Relaxed structures from a DFT study of the etch step *ZnCl + HCl(g) → *ZnCl-Cl + H (on 1 O) (HCl splitting its H-Cl bond; once the site has reacted with 1 HCl) on bare amorphous InGaZnO4

They can include metastable forms, forms that only their symmetry keeps from distorting, and reference structures, such as a clean host or a free molecule. Many lattices were held, and may come from another functional. Learned potentials proposed many of the starting structures, and made any amorphous part.

A slab (2 Cl, 12 Ga, 8 H, 12 In, 51 O and 12 Zn atoms), relaxed in r2SCAN+rVV10 with the first 49 atoms held:
97
Lattice="10.829 0 0 0.3179 10.7511 0 0 0 25" pbc="T T F"
H 6.159 1.301 6.038
H 9.985 6.903 6
O 6.706 1.677 6.732
H 1.831 8.44 6.737
O 10.09 6.826 6.95
O 8.868 9.608 7.05
H 6.772 5.285 7.134
O 2.513 8.651 7.381
H 3.297 10.146 7.561
Zn 3.717 7.121 7.902
Zn 6.086 3.032 8.03
O 6.423 4.947 7.963
O 2.601 5.678 8.016
In 7.698 0.346 8.124
Zn 0.766 6.134 8.088
Ga 9.493 8.29 8.071
O 3.888 10.652 8.162
O 5.386 7.717 8.442
O 4.489 2.702 9.114
O 0.259 7.92 9.051
O 1.716 3.176 9.243
Zn 1.709 9.127 9.236
Ga 4.83 9.322 9.173
O 7.258 2.042 9.269
In 2.622 1.39 9.402
H 9.552 5.044 9.396
O 10.501 5.272 9.447
O 6.345 10.305 9.376
O 8.415 7.617 9.45
In 3.377 4.463 9.578
In 6.727 6.307 9.645
O 9.246 10.389 9.787
O 0.994 0.127 9.881
O 3.435 8.629 10.243
In 5.629 1.426 10.6
O 8.09 4.944 10.619
O 4.987 5.459 10.582
Ga 10.218 0.599 10.681
O 9.913 2.411 10.734
Zn 8.079 2.971 10.749
In 10.23 7.105 10.838
In 7.68 9.351 10.783
In 0.573 3.853 10.89
O 3.678 0.929 11.12
O 2.184 5.177 11.183
Zn 4.381 7.154 11.381
O 6.287 7.765 11.385
O 6.467 2.804 11.964
Zn 2.419 8.977 11.968
O 6.55 0.061 12.023
O 0.582 8.411 12.036
O 10.44 5.489 12.202
O 8.819 8.265 12.189
Zn 5.712 4.587 12.294
O 1.455 2.506 12.43
Ga 8.716 4.947 12.435
O 9.913 0.259 12.526
Ga 2.869 1.3 12.774
O 3.227 7.327 12.885
Ga 7.179 7.524 13.129
In 2.372 5.432 13.217
O 7.205 5.656 13.198
Ga 10.18 9.223 13.199
O 2.786 10.322 13.237
O 8.998 3.323 13.349
In 6.276 1.248 13.618
In 10.62 1.925 13.618
O 4.312 4.688 13.639
O 4.266 1.819 13.88
O 5.806 8.281 14.235
Zn 3.944 8.254 14.448
O 8.401 8.011 14.602
O 1.305 4.756 14.838
Ga 4.676 3.384 14.884
O 10.707 9.674 14.932
O 1.293 1.444 15.015
O 6.517 2.892 14.979
Zn 1.944 10.32 15.003
Ga 8.226 3.469 15.057
O 6.888 10.681 15.287
O 9.443 2.085 15.643
Ga 6.947 8.844 15.6
O 8.876 5.057 15.704
O 2.596 8.636 15.651
H 6.854 0.381 16.122
Ga 10.766 5.107 16.059
Ga 8.647 6.903 16.122
In 1.947 3.02 16.166
H 10.077 2.606 16.296
Zn 0.85 8.307 16.293
Zn 9.643 0.11 16.367
O 3.86 3.39 16.472
O 10.487 6.866 16.55
O 0.184 3.579 17.024
O 7.28 7.715 16.983
Cl 7.959 0.15 17.791
Cl 0.882 10.19 17.752
